Relaxed surfaces of Fe9O10 (P-1)

Miller indices refer to the conventional cell with roughly a = 5.4 Å, b = 6.1 Å, c = 6.9 Å, alpha = 103.3°, beta = 97.4°, gamma = 107.4°. A slab's termination, or an adsorbate's site, needn't be the most stable one. Unless it was free, the lattice is the bulk crystal's, which may come from another functional.

A (10-3) slab with OH added as an adsorbate (Fe36HO41, net moment 25 μB), relaxed in r2SCAN+U with the first 19 atoms held:
78
Lattice="6.1003 0 0 -0.2647 15.0942 0 0 0 20.9468" pbc="T T F"
O 1.599 4.383 5.794
Fe 2.995 2.847 5.947
Fe 5.812 8.969 5.911
O 1.186 10.39 5.896
Fe 0.047 0.056 5.955
O 1.273 1.61 5.978
O 4.707 4.578 5.954
Fe -0.01 5.99 6.015
O 1.315 7.409 5.96
O 4.269 7.653 6.049
Fe 2.729 9.031 5.979
Fe 2.973 12.218 6.011
O 4.691 13.503 6.035
O 4.661 1.74 6.083
Fe 2.925 5.903 6.057
O 4.366 10.721 6.056
Fe -0.111 11.985 6.148
O 1.325 13.284 6.064
Fe 0.056 3.142 6.204
O -0.131 8.972 8.044
Fe 4.581 1.451 8.075
Fe 1.596 1.603 8.128
O 3.182 2.907 8.128
O 6.004 2.96 8.142
Fe 4.458 4.524 8.131
O 2.891 9.004 8.132
O -0.185 12.011 8.103
Fe 4.35 13.635 8.052
Fe 1.369 13.664 8.082
O 0.047 0.114 8.232
O 5.77 6.142 8.186
O 2.98 6.191 8.199
Fe 1.345 7.448 8.174
Fe 4.441 7.67 8.24
Fe 1.308 10.47 8.168
Fe 4.399 10.481 8.209
O 2.781 12.002 8.206
O 3.157 0.078 8.34
O 4.374 13.476 10.123
Fe 2.97 5.98 10.236
Fe -0.014 6.088 10.23
O 4.352 7.479 10.222
O 4.208 10.627 10.248
O 1.345 13.535 10.22
O 1.521 1.58 10.319
O 4.638 1.649 10.259
Fe 3.05 3.018 10.316
Fe 0.047 3.188 10.252
O 4.485 4.597 10.28
Fe 2.837 9.045 10.328
O 1.376 10.691 10.279
Fe 5.862 12.047 10.294
Fe 2.87 12.165 10.323
O 1.613 4.512 10.398
O 1.601 7.445 10.419
Fe 2.871 15.066 10.392
Fe 5.832 15.074 10.373
Fe 1.33 10.474 12.219
Fe 1.496 1.639 12.291
O -0.001 6.163 12.274
Fe 4.498 7.655 12.321
O 2.806 11.848 12.312
O 2.777 0.082 12.388
O 0.05 0.314 12.388
Fe 4.685 4.533 12.442
O 3.179 5.951 12.355
Fe 4.465 10.721 12.428
Fe 4.499 1.372 12.5
O 3.113 2.864 12.539
O 0.162 3.222 12.521
O 2.754 9.027 12.475
O 0.061 11.949 12.458
Fe 1.277 13.556 12.469
Fe 1.627 4.647 12.566
O 5.932 9.11 12.572
Fe 1.278 7.632 12.66
O 1.418 7.145 14.452
H 2.125 7.576 14.944

A (10-3) slab with OH added as an adsorbate (Fe36HO41, net moment 25 μB), relaxed in r2SCAN+U with the first 19 atoms held:
78
Lattice="6.1003 0 0 -0.2647 15.0942 0 0 0 20.9468" pbc="T T F"
O 1.599 4.383 5.794
Fe 2.995 2.847 5.947
Fe 5.812 8.969 5.911
O 1.186 10.39 5.896
Fe 0.047 0.056 5.955
O 1.273 1.61 5.978
O 4.707 4.578 5.954
Fe -0.01 5.99 6.015
O 1.315 7.409 5.96
O 4.269 7.653 6.049
Fe 2.729 9.031 5.979
Fe 2.973 12.218 6.011
O 4.691 13.503 6.035
O 4.661 1.74 6.083
Fe 2.925 5.903 6.057
O 4.366 10.721 6.056
Fe -0.111 11.985 6.148
O 1.325 13.284 6.064
Fe 0.056 3.142 6.204
O -0.127 8.973 8.044
Fe 4.581 1.456 8.086
Fe 1.595 1.604 8.131
O 3.173 2.899 8.135
O 6.003 2.963 8.144
Fe 4.445 4.514 8.112
O 2.889 9.015 8.132
O -0.181 12.012 8.106
Fe 4.356 13.638 8.056
Fe 1.375 13.669 8.083
O 0.052 0.113 8.232
O 5.769 6.141 8.158
O 2.968 6.196 8.196
Fe 1.348 7.454 8.173
Fe 4.432 7.664 8.227
Fe 1.308 10.472 8.173
Fe 4.404 10.482 8.212
O 2.783 12.005 8.22
O 3.164 0.069 8.352
O 4.388 13.473 10.136
O 4.486 4.573 10.231
Fe -0.017 6.055 10.163
O 4.348 7.495 10.187
O 1.352 13.533 10.233
O 1.534 1.585 10.321
O 4.648 1.644 10.258
Fe 3.047 3.022 10.348
Fe 0.069 3.198 10.259
Fe 2.982 5.96 10.255
Fe 2.851 9.057 10.329
O 4.215 10.627 10.26
O 1.379 10.69 10.299
Fe 5.875 12.046 10.294
Fe 2.878 12.176 10.326
O 1.625 4.519 10.44
O 1.595 7.458 10.435
Fe -0.255 15.09 10.375
Fe 2.878 15.07 10.407
O -0.083 6.187 12.159
Fe 1.354 10.495 12.244
Fe 1.524 1.701 12.298
O 3.288 5.942 12.286
Fe 4.454 7.656 12.295
O 2.813 11.842 12.33
O 2.787 0.093 12.393
O 0.081 0.317 12.397
Fe 4.695 4.496 12.405
Fe 4.49 10.787 12.43
Fe 4.521 1.356 12.511
O 3.168 2.857 12.541
O 0.202 3.249 12.519
Fe 1.2 7.633 12.517
O 2.694 8.984 12.508
O 0.068 11.955 12.484
Fe 1.23 13.621 12.476
O 5.93 9.094 12.603
Fe 1.564 4.84 12.738
O 1.453 6.488 14.13
H 2.27 6.669 14.606

A (10-3) slab with OH added as an adsorbate (Fe36HO41, net moment 25 μB), relaxed in r2SCAN+U with the first 19 atoms held:
78
Lattice="6.1003 0 0 -0.2647 15.0942 0 0 0 20.9468" pbc="T T F"
O 1.599 4.383 5.794
Fe 2.995 2.847 5.947
Fe 5.812 8.969 5.911
O 1.186 10.39 5.896
Fe 0.047 0.056 5.955
O 1.273 1.61 5.978
O 4.707 4.578 5.954
Fe -0.01 5.99 6.015
O 1.315 7.409 5.96
O 4.269 7.653 6.049
Fe 2.729 9.031 5.979
Fe 2.973 12.218 6.011
O 4.691 13.503 6.035
O 4.661 1.74 6.083
Fe 2.925 5.903 6.057
O 4.366 10.721 6.056
Fe -0.111 11.985 6.148
O 1.325 13.284 6.064
Fe 0.056 3.142 6.204
O -0.119 8.971 8.038
Fe 4.573 1.449 8.081
Fe 1.589 1.599 8.137
O 3.173 2.904 8.13
O 6.003 2.959 8.149
Fe 4.457 4.512 8.118
O 2.897 9.009 8.135
O -0.19 12.012 8.105
Fe 4.343 13.634 8.06
Fe 1.359 13.667 8.083
O 0.037 0.113 8.234
O 5.792 6.132 8.158
O 2.991 6.189 8.196
Fe 1.366 7.454 8.17
Fe 4.455 7.666 8.217
Fe 1.306 10.468 8.172
Fe 4.397 10.488 8.211
O 2.769 12.003 8.215
O 3.15 0.072 8.354
O 4.362 13.463 10.135
Fe 3.038 5.976 10.243
Fe 0.026 6.061 10.166
O 4.413 7.509 10.171
O 1.311 13.53 10.225
O 1.512 1.58 10.327
O 4.625 1.642 10.26
Fe 3.053 3.01 10.326
Fe 0.063 3.188 10.268
O 4.506 4.581 10.252
Fe 2.883 9.055 10.336
O 4.197 10.645 10.267
O 1.36 10.657 10.29
Fe 5.853 12.015 10.299
Fe 2.833 12.171 10.325
O 1.66 7.438 10.428
Fe 2.855 15.063 10.416
Fe 5.812 15.075 10.381
O 1.652 4.511 10.511
O 0.031 6.115 12.167
Fe 1.332 10.379 12.237
Fe 1.471 1.656 12.304
O 3.326 6.107 12.266
Fe 4.698 7.723 12.262
O 2.666 11.908 12.32
O 2.753 0.104 12.397
O 0.035 0.277 12.393
Fe 4.699 4.561 12.409
Fe 4.37 10.873 12.449
Fe 4.502 1.421 12.505
O 0.071 3.144 12.504
O 2.928 9.064 12.488
O -0.029 11.841 12.48
Fe 1.203 13.557 12.463
O 3.073 2.919 12.557
Fe 1.529 7.41 12.555
Fe 1.606 4.7 12.688
O 0.154 8.879 12.676
O 1.55 6.167 14.177
H 2.357 6.233 14.696

A (10-3) slab with OH added as an adsorbate (Fe36HO41, net moment 23 μB), relaxed in r2SCAN+U with the first 19 atoms held:
78
Lattice="6.1003 0 0 -0.2647 15.0942 0 0 0 20.9468" pbc="T T F"
O 1.599 4.383 5.794
Fe 2.995 2.847 5.947
Fe 5.812 8.969 5.911
O 1.186 10.39 5.896
Fe 0.047 0.056 5.955
O 1.273 1.61 5.978
O 4.707 4.578 5.954
Fe -0.01 5.99 6.015
O 1.315 7.409 5.96
O 4.269 7.653 6.049
Fe 2.729 9.031 5.979
Fe 2.973 12.218 6.011
O 4.691 13.503 6.035
O 4.661 1.74 6.083
Fe 2.925 5.903 6.057
O 4.366 10.721 6.056
Fe -0.111 11.985 6.148
O 1.325 13.284 6.064
Fe 0.056 3.142 6.204
O -0.126 8.965 8.047
Fe 4.584 1.447 8.075
Fe 1.598 1.601 8.128
O 3.183 2.909 8.127
O 6.006 2.964 8.14
Fe 4.456 4.521 8.128
O 2.886 9 8.137
O -0.189 12.009 8.102
Fe 4.347 13.633 8.056
Fe 1.369 13.663 8.08
O 0.048 0.116 8.228
O 5.772 6.142 8.182
O 2.97 6.202 8.215
Fe 1.344 7.453 8.16
Fe 4.442 7.676 8.246
Fe 1.306 10.477 8.176
Fe 4.395 10.489 8.202
O 2.775 12.001 8.199
O 3.157 0.082 8.334
O 4.363 13.48 10.121
Fe 0.066 3.179 10.25
Fe 3.018 5.958 10.245
Fe -0.001 6.068 10.216
O 4.364 7.472 10.226
O 4.198 10.647 10.231
O 1.343 13.543 10.207
O 1.53 1.579 10.321
O 4.649 1.646 10.253
Fe 3.066 3.007 10.316
O 4.511 4.587 10.272
Fe 2.886 9.073 10.324
O 1.361 10.685 10.282
Fe 5.856 12.054 10.302
Fe 2.848 12.163 10.34
O 1.637 4.514 10.389
Fe -0.264 15.068 10.377
Fe 2.872 15.064 10.388
O 1.617 7.45 10.506
Fe 1.242 10.432 12.225
Fe 1.508 1.64 12.294
O 0.044 6.152 12.262
Fe 4.564 7.68 12.335
O 2.769 11.843 12.316
O 2.79 0.084 12.388
O 0.061 0.321 12.389
O 3.244 5.91 12.359
O 0.059 12.009 12.447
Fe 4.505 1.352 12.501
O 3.136 2.853 12.535
O 0.191 3.222 12.518
Fe 4.703 4.501 12.461
Fe 1.388 7.552 12.459
O 2.669 9.01 12.466
O 5.775 9.254 12.541
Fe 4.439 10.789 12.456
Fe 1.298 13.553 12.474
Fe 1.643 4.664 12.553
O 1.367 7.348 14.25
H 1.999 7.97 14.629

A (10-3) slab with O added as an adsorbate (Fe36O41, net moment 22 μB), relaxed in r2SCAN+U with the first 19 atoms held:
77
Lattice="6.1003 0 0 -0.2647 15.0942 0 0 0 20.9468" pbc="T T F"
O 1.599 4.383 5.794
Fe 2.995 2.847 5.947
Fe 5.812 8.969 5.911
O 1.186 10.39 5.896
Fe 0.047 0.056 5.955
O 1.273 1.61 5.978
O 4.707 4.578 5.954
Fe -0.01 5.99 6.015
O 1.315 7.409 5.96
O 4.269 7.653 6.049
Fe 2.729 9.031 5.979
Fe 2.973 12.218 6.011
O 4.691 13.503 6.035
O 4.661 1.74 6.083
Fe 2.925 5.903 6.057
O 4.366 10.721 6.056
Fe -0.111 11.985 6.148
O 1.325 13.284 6.064
Fe 0.056 3.142 6.204
O -0.129 8.969 8.046
Fe 4.583 1.448 8.073
Fe 1.597 1.602 8.129
O 3.185 2.91 8.128
O 6.006 2.962 8.142
Fe 4.46 4.523 8.132
O 2.889 9.001 8.129
O -0.191 12.011 8.102
Fe 4.345 13.631 8.056
Fe 1.367 13.663 8.082
O 0.045 0.116 8.232
O 5.772 6.14 8.179
O 2.984 6.193 8.206
Fe 1.347 7.448 8.165
Fe 4.444 7.675 8.245
Fe 1.303 10.474 8.173
Fe 4.395 10.487 8.208
O 2.772 11.999 8.203
O 3.155 0.083 8.333
O 4.356 13.478 10.123
Fe 3.006 5.973 10.233
Fe 0.007 6.081 10.213
O 4.372 7.471 10.233
O 4.19 10.642 10.238
O 1.341 13.543 10.21
O 1.525 1.58 10.323
O 4.644 1.649 10.258
Fe 3.066 3.012 10.312
Fe 0.06 3.181 10.252
O 4.512 4.598 10.293
Fe 2.858 9.062 10.311
O 1.349 10.685 10.284
Fe 5.849 12.053 10.302
Fe 2.844 12.155 10.335
O 1.636 4.51 10.391
O 1.623 7.431 10.441
Fe 2.869 15.064 10.387
Fe 5.829 15.067 10.376
Fe 1.237 10.432 12.232
Fe 1.499 1.621 12.293
O 0.084 6.195 12.267
Fe 4.563 7.729 12.328
O 2.757 11.83 12.321
O 2.784 0.083 12.388
O 0.047 0.324 12.389
O 3.216 5.929 12.382
O 2.656 8.967 12.423
O 0.052 12.011 12.442
Fe 4.497 1.369 12.503
O 3.118 2.86 12.544
O 0.176 3.229 12.525
Fe 4.721 4.544 12.462
Fe 1.679 4.591 12.546
Fe 1.433 7.507 12.525
Fe 4.433 10.8 12.473
Fe 1.299 13.545 12.475
O 5.78 9.27 12.589
O 1.427 7.408 14.26

A (10-3) slab with O added as an adsorbate (Fe36O41, net moment 24 μB), relaxed in r2SCAN+U with the first 19 atoms held:
77
Lattice="6.1003 0 0 -0.2647 15.0942 0 0 0 20.9468" pbc="T T F"
O 1.599 4.383 5.794
Fe 2.995 2.847 5.947
Fe 5.812 8.969 5.911
O 1.186 10.39 5.896
Fe 0.047 0.056 5.955
O 1.273 1.61 5.978
O 4.707 4.578 5.954
Fe -0.01 5.99 6.015
O 1.315 7.409 5.96
O 4.269 7.653 6.049
Fe 2.729 9.031 5.979
Fe 2.973 12.218 6.011
O 4.691 13.503 6.035
O 4.661 1.74 6.083
Fe 2.925 5.903 6.057
O 4.366 10.721 6.056
Fe -0.111 11.985 6.148
O 1.325 13.284 6.064
Fe 0.056 3.142 6.204
O -0.135 8.978 8.047
Fe 4.352 13.631 8.049
Fe 4.584 1.456 8.076
Fe 1.604 1.606 8.126
O 3.186 2.915 8.14
O 6.007 2.97 8.145
Fe 4.466 4.532 8.14
O 2.886 9.001 8.129
O -0.191 12.006 8.102
Fe 1.372 13.664 8.077
O 0.051 0.123 8.224
O 5.769 6.139 8.201
O 2.987 6.172 8.178
Fe 1.337 7.448 8.17
Fe 4.444 7.681 8.242
Fe 1.306 10.472 8.17
Fe 4.392 10.476 8.222
O 2.778 11.998 8.203
O 3.166 0.081 8.33
O 4.371 13.475 10.114
Fe 0.06 3.18 10.247
Fe 2.953 5.981 10.177
O 4.336 7.479 10.222
O 1.346 13.543 10.199
O 1.542 1.576 10.316
O 4.657 1.651 10.259
Fe 3.062 3.018 10.339
O 4.463 4.611 10.316
Fe -0.038 6.105 10.27
O 1.609 7.41 10.348
Fe 2.805 9.045 10.347
O 4.184 10.633 10.256
O 1.356 10.688 10.29
Fe 5.858 12.043 10.294
Fe 2.855 12.164 10.322
Fe -0.255 15.066 10.359
Fe 2.888 15.059 10.379
O 1.613 4.512 10.492
Fe 1.301 10.476 12.242
Fe 1.534 1.597 12.287
O -0.073 6.16 12.299
Fe 4.52 7.861 12.312
O 2.762 11.897 12.314
O 2.82 0.079 12.38
O 0.082 0.27 12.377
O 3.449 6.05 12.406
Fe 4.535 1.354 12.494
O 3.125 2.873 12.549
O 0.13 3.094 12.528
Fe 4.754 4.469 12.458
O 2.7 9.057 12.508
Fe 4.441 10.867 12.467
O 0.044 12.01 12.456
Fe 1.269 13.573 12.463
Fe 1.517 4.561 12.64
Fe 1.203 7.635 12.632
O 5.862 9.266 12.662
O 2.397 6.129 13.457

A (10-3) slab with O added as an adsorbate (Fe36O41, net moment 24 μB), relaxed in r2SCAN+U with the first 19 atoms held:
77
Lattice="6.1003 0 0 -0.2647 15.0942 0 0 0 20.9468" pbc="T T F"
O 1.599 4.383 5.794
Fe 2.995 2.847 5.947
Fe 5.812 8.969 5.911
O 1.186 10.39 5.896
Fe 0.047 0.056 5.955
O 1.273 1.61 5.978
O 4.707 4.578 5.954
Fe -0.01 5.99 6.015
O 1.315 7.409 5.96
O 4.269 7.653 6.049
Fe 2.729 9.031 5.979
Fe 2.973 12.218 6.011
O 4.691 13.503 6.035
O 4.661 1.74 6.083
Fe 2.925 5.903 6.057
O 4.366 10.721 6.056
Fe -0.111 11.985 6.148
O 1.325 13.284 6.064
Fe 0.056 3.142 6.204
O -0.123 8.971 8.029
Fe 4.571 1.445 8.086
Fe 1.586 1.594 8.139
O 3.168 2.899 8.131
Fe 4.453 4.505 8.117
O 2.895 9.005 8.15
Fe 1.306 10.471 8.149
O -0.194 12.007 8.105
Fe 4.343 13.627 8.06
Fe 1.359 13.659 8.086
O 0.036 0.108 8.237
O 6.001 2.959 8.152
O 5.79 6.14 8.165
O 3.021 6.189 8.194
Fe 1.373 7.451 8.168
Fe 4.459 7.671 8.207
Fe 4.394 10.476 8.216
O 2.77 11.999 8.208
O 3.15 0.064 8.355
Fe 0.079 6.014 10.135
O 4.362 13.447 10.134
O 4.499 4.59 10.25
Fe 3.005 5.961 10.248
O 4.426 7.602 10.19
O 1.312 13.507 10.225
O 1.51 1.569 10.329
O 4.621 1.636 10.259
Fe 3.045 3.009 10.333
Fe 0.055 3.174 10.279
O 1.361 10.627 10.26
O 4.183 10.621 10.255
Fe 5.85 11.993 10.297
Fe 2.839 12.153 10.325
O 1.666 7.426 10.358
Fe 2.786 9.067 10.369
Fe 2.854 15.05 10.415
Fe 5.809 15.06 10.384
O 1.639 4.509 10.531
O -0.082 6.208 12.123
Fe 4.735 7.711 12.107
O 3.376 6.166 12.212
Fe 1.357 10.324 12.229
Fe 1.465 1.624 12.308
O 2.674 11.846 12.308
O 2.745 0.072 12.392
O 0.023 0.266 12.388
Fe 4.699 4.574 12.413
O 3.128 8.987 12.446
Fe 4.405 10.832 12.448
Fe 4.496 1.415 12.51
O 0.068 3.142 12.496
O -0.015 11.824 12.45
Fe 1.214 13.513 12.458
O 3.065 2.892 12.553
O 0.158 8.842 12.639
Fe 1.613 4.622 12.83
Fe 1.572 7.286 12.758
O 1.603 6.074 14.099

A (10-3) slab with O added as an adsorbate (Fe36O41, net moment 24 μB), relaxed in r2SCAN+U with the first 19 atoms held:
77
Lattice="6.1003 0 0 -0.2647 15.0942 0 0 0 20.9468" pbc="T T F"
O 1.599 4.383 5.794
Fe 2.995 2.847 5.947
Fe 5.812 8.969 5.911
O 1.186 10.39 5.896
Fe 0.047 0.056 5.955
O 1.273 1.61 5.978
O 4.707 4.578 5.954
Fe -0.01 5.99 6.015
O 1.315 7.409 5.96
O 4.269 7.653 6.049
Fe 2.729 9.031 5.979
Fe 2.973 12.218 6.011
O 4.691 13.503 6.035
O 4.661 1.74 6.083
Fe 2.925 5.903 6.057
O 4.366 10.721 6.056
Fe -0.111 11.985 6.148
O 1.325 13.284 6.064
Fe 0.056 3.142 6.204
O -0.129 8.97 8.045
Fe 4.584 1.451 8.076
Fe 1.598 1.605 8.129
O 3.184 2.908 8.129
O 6.005 2.961 8.142
Fe 4.459 4.524 8.132
O 2.889 9.004 8.129
O -0.188 12.011 8.102
Fe 4.349 13.634 8.054
Fe 1.37 13.664 8.082
O 0.049 0.115 8.232
O 5.769 6.141 8.179
O 2.978 6.194 8.204
Fe 1.343 7.449 8.171
Fe 4.44 7.671 8.243
Fe 1.305 10.473 8.169
Fe 4.398 10.483 8.208
O 2.778 12.003 8.205
O 3.159 0.08 8.339
O 4.368 13.476 10.125
Fe 2.988 5.979 10.238
Fe -0.006 6.095 10.218
O 4.356 7.476 10.225
O 4.197 10.632 10.241
O 1.345 13.539 10.218
O 1.529 1.582 10.322
O 4.647 1.649 10.259
Fe 3.064 3.018 10.318
Fe 0.06 3.188 10.252
O 4.506 4.599 10.283
Fe 2.843 9.054 10.314
O 1.361 10.693 10.277
Fe 5.857 12.05 10.293
Fe 2.858 12.16 10.329
O 1.63 4.512 10.394
Fe 2.872 15.065 10.391
Fe 5.835 15.074 10.373
O 1.604 7.439 10.451
Fe 1.282 10.456 12.223
Fe 1.506 1.638 12.293
O 0.045 6.186 12.268
Fe 4.498 7.685 12.341
O 2.785 11.825 12.316
O 2.784 0.082 12.389
O 0.058 0.318 12.388
O 3.22 5.926 12.358
O 2.675 8.976 12.433
Fe 4.46 10.76 12.441
O 0.054 11.979 12.449
Fe 4.504 1.362 12.503
O 3.13 2.859 12.538
O 0.184 3.233 12.526
Fe 4.713 4.533 12.458
O 5.856 9.174 12.536
Fe 1.278 13.559 12.473
Fe 1.661 4.639 12.557
Fe 1.316 7.591 12.608
O 1.414 7.359 14.219

A (10-3) slab with O2H added as an adsorbate (Fe36HO42, net moment 23 μB), relaxed in r2SCAN+U with the first 19 atoms held:
79
Lattice="6.1003 0 0 -0.2647 15.0942 0 0 0 20.9468" pbc="T T F"
O 1.599 4.383 5.794
Fe 2.995 2.847 5.947
Fe 5.812 8.969 5.911
O 1.186 10.39 5.896
Fe 0.047 0.056 5.955
O 1.273 1.61 5.978
O 4.707 4.578 5.954
Fe -0.01 5.99 6.015
O 1.315 7.409 5.96
O 4.269 7.653 6.049
Fe 2.729 9.031 5.979
Fe 2.973 12.218 6.011
O 4.691 13.503 6.035
O 4.661 1.74 6.083
Fe 2.925 5.903 6.057
O 4.366 10.721 6.056
Fe -0.111 11.985 6.148
O 1.325 13.284 6.064
Fe 0.056 3.142 6.204
O -0.129 8.97 8.044
Fe 4.584 1.449 8.077
Fe 1.598 1.6 8.13
O 3.183 2.906 8.131
O 6.007 2.962 8.143
Fe 4.455 4.519 8.125
O 2.889 9.005 8.13
O -0.19 12.012 8.104
Fe 4.347 13.631 8.058
Fe 1.369 13.662 8.083
O 0.047 0.115 8.234
O 5.773 6.138 8.169
O 2.979 6.193 8.204
Fe 1.347 7.454 8.16
Fe 4.44 7.674 8.24
Fe 1.303 10.474 8.177
Fe 4.396 10.488 8.208
O 2.772 12 8.207
O 3.159 0.08 8.338
O 4.359 13.476 10.128
Fe 3.005 5.966 10.241
Fe 0.008 6.072 10.185
O 4.373 7.477 10.216
O 4.193 10.641 10.242
O 1.344 13.541 10.215
O 1.53 1.579 10.324
O 4.647 1.65 10.262
Fe 3.065 3.013 10.322
Fe 0.072 3.187 10.254
O 4.515 4.592 10.274
Fe 2.866 9.067 10.322
O 1.352 10.681 10.291
Fe 5.854 12.053 10.305
Fe 2.846 12.155 10.341
O 1.647 4.507 10.421
O 1.622 7.448 10.431
Fe 2.874 15.064 10.392
Fe 5.833 15.07 10.379
O 0.057 6.194 12.225
Fe 1.241 10.427 12.238
Fe 1.505 1.636 12.294
O 3.25 5.959 12.346
Fe 4.555 7.727 12.308
O 2.762 11.821 12.327
O 2.789 0.089 12.392
O 0.056 0.324 12.392
Fe 4.7 4.523 12.432
O 0.059 12.01 12.449
Fe 4.507 1.374 12.505
O 0.163 3.223 12.525
Fe 1.405 7.479 12.474
O 2.636 8.94 12.464
Fe 4.444 10.804 12.473
Fe 1.294 13.556 12.477
O 3.121 2.87 12.553
Fe 1.633 4.639 12.643
O 5.779 9.266 12.596
O 1.295 7.25 14.307
O 1.595 5.85 14.598
H 2.51 5.927 14.905

A (10-3) slab with O2H added as an adsorbate (Fe36HO42, net moment 25 μB), relaxed in r2SCAN+U with the first 19 atoms held:
79
Lattice="6.1003 0 0 -0.2647 15.0942 0 0 0 20.9468" pbc="T T F"
O 1.599 4.383 5.794
Fe 2.995 2.847 5.947
Fe 5.812 8.969 5.911
O 1.186 10.39 5.896
Fe 0.047 0.056 5.955
O 1.273 1.61 5.978
O 4.707 4.578 5.954
Fe -0.01 5.99 6.015
O 1.315 7.409 5.96
O 4.269 7.653 6.049
Fe 2.729 9.031 5.979
Fe 2.973 12.218 6.011
O 4.691 13.503 6.035
O 4.661 1.74 6.083
Fe 2.925 5.903 6.057
O 4.366 10.721 6.056
Fe -0.111 11.985 6.148
O 1.325 13.284 6.064
Fe 0.056 3.142 6.204
Fe 4.349 13.639 8.047
Fe 4.579 1.453 8.076
Fe 1.597 1.605 8.125
O 3.18 2.906 8.13
O 6.004 2.958 8.139
Fe 4.465 4.523 8.122
O -0.132 8.971 8.05
O 2.891 9.003 8.136
O -0.185 12.012 8.101
Fe 1.369 13.668 8.077
O 0.048 0.115 8.225
O 5.77 6.146 8.196
O 2.976 6.198 8.207
Fe 1.342 7.443 8.178
Fe 1.304 10.466 8.172
Fe 4.399 10.483 8.205
O 2.777 12.003 8.207
O 3.157 0.077 8.336
Fe 4.44 7.667 8.266
O 4.374 13.483 10.118
Fe 0.055 3.18 10.246
O 4.496 4.574 10.249
Fe 2.978 5.959 10.241
O 4.205 10.64 10.244
O 1.341 13.541 10.215
O 1.526 1.575 10.318
O 4.644 1.639 10.255
Fe 3.049 3.014 10.323
Fe -0.045 6.088 10.262
O 4.348 7.469 10.255
Fe 2.86 9.046 10.318
O 1.364 10.703 10.285
Fe 5.857 12.056 10.283
Fe 2.866 12.178 10.312
O 1.602 4.509 10.396
Fe -0.264 15.08 10.362
Fe 2.87 15.066 10.389
O 1.582 7.448 10.453
Fe 1.318 10.543 12.224
Fe 1.512 1.654 12.291
O 3.212 5.837 12.284
O -0.026 6.173 12.334
O 2.799 11.877 12.311
O 2.781 0.076 12.386
O 0.068 0.298 12.388
Fe 4.692 4.474 12.434
O 2.68 9.081 12.444
Fe 4.447 10.725 12.415
Fe 4.504 1.327 12.501
O 3.143 2.827 12.531
O 0.189 3.216 12.53
Fe 4.324 7.597 12.493
Fe 1.166 7.717 12.524
O 0.031 11.974 12.463
Fe 1.229 13.601 12.464
Fe 1.602 4.694 12.579
O 5.861 9.123 12.612
O 1.794 7.088 14.269
O 3.21 7.337 14.526
H 3.159 8.176 15.002

A (10-3) slab with O2H added as an adsorbate (Fe36HO42, net moment 25 μB), relaxed in r2SCAN+U with the first 19 atoms held:
79
Lattice="6.1003 0 0 -0.2647 15.0942 0 0 0 20.9468" pbc="T T F"
O 1.599 4.383 5.794
Fe 2.995 2.847 5.947
Fe 5.812 8.969 5.911
O 1.186 10.39 5.896
Fe 0.047 0.056 5.955
O 1.273 1.61 5.978
O 4.707 4.578 5.954
Fe -0.01 5.99 6.015
O 1.315 7.409 5.96
O 4.269 7.653 6.049
Fe 2.729 9.031 5.979
Fe 2.973 12.218 6.011
O 4.691 13.503 6.035
O 4.661 1.74 6.083
Fe 2.925 5.903 6.057
O 4.366 10.721 6.056
Fe -0.111 11.985 6.148
O 1.325 13.284 6.064
Fe 0.056 3.142 6.204
O -0.129 8.969 8.045
Fe 4.578 1.451 8.073
Fe 1.596 1.606 8.129
O 3.186 2.911 8.129
O 6.004 2.959 8.143
Fe 4.471 4.526 8.137
O 2.895 9 8.129
O -0.192 12.012 8.101
Fe 4.342 13.635 8.051
Fe 1.36 13.667 8.077
O 0.04 0.117 8.225
O 5.785 6.137 8.198
O 3.001 6.188 8.2
Fe 1.356 7.439 8.176
Fe 4.457 7.664 8.246
Fe 1.302 10.466 8.165
Fe 4.392 10.485 8.203
O 2.766 12.003 8.203
O 3.151 0.08 8.341
O 4.361 13.475 10.121
Fe 3 5.975 10.237
O 4.385 7.472 10.236
O 4.192 10.65 10.241
O 1.311 13.539 10.21
O 1.518 1.576 10.32
O 4.637 1.645 10.261
Fe 3.058 3.011 10.315
Fe 0.053 3.181 10.254
O 4.506 4.598 10.301
Fe 0.014 6.09 10.265
Fe 2.854 9.05 10.307
O 1.352 10.676 10.274
Fe 5.841 12.025 10.285
Fe 2.838 12.171 10.317
O 1.627 4.506 10.389
O 1.642 7.434 10.414
Fe 2.857 15.057 10.394
Fe 5.818 15.073 10.362
Fe 1.314 10.443 12.222
Fe 1.489 1.616 12.291
O 0.093 6.139 12.335
Fe 4.626 7.703 12.32
O 2.673 11.917 12.3
O 2.761 0.077 12.385
O 0.039 0.286 12.387
O 3.172 5.961 12.361
O 2.925 9.117 12.413
Fe 4.389 10.791 12.426
Fe 4.492 1.363 12.5
O 3.11 2.858 12.541
O 0.154 3.193 12.523
Fe 4.705 4.549 12.459
Fe 1.649 4.592 12.542
O -0.047 11.877 12.457
Fe 1.211 13.542 12.454
O 0.033 8.98 12.602
Fe 1.477 7.586 12.653
O 1.884 7.281 14.481
O 1.713 8.544 15.169
H 0.85 8.411 15.584
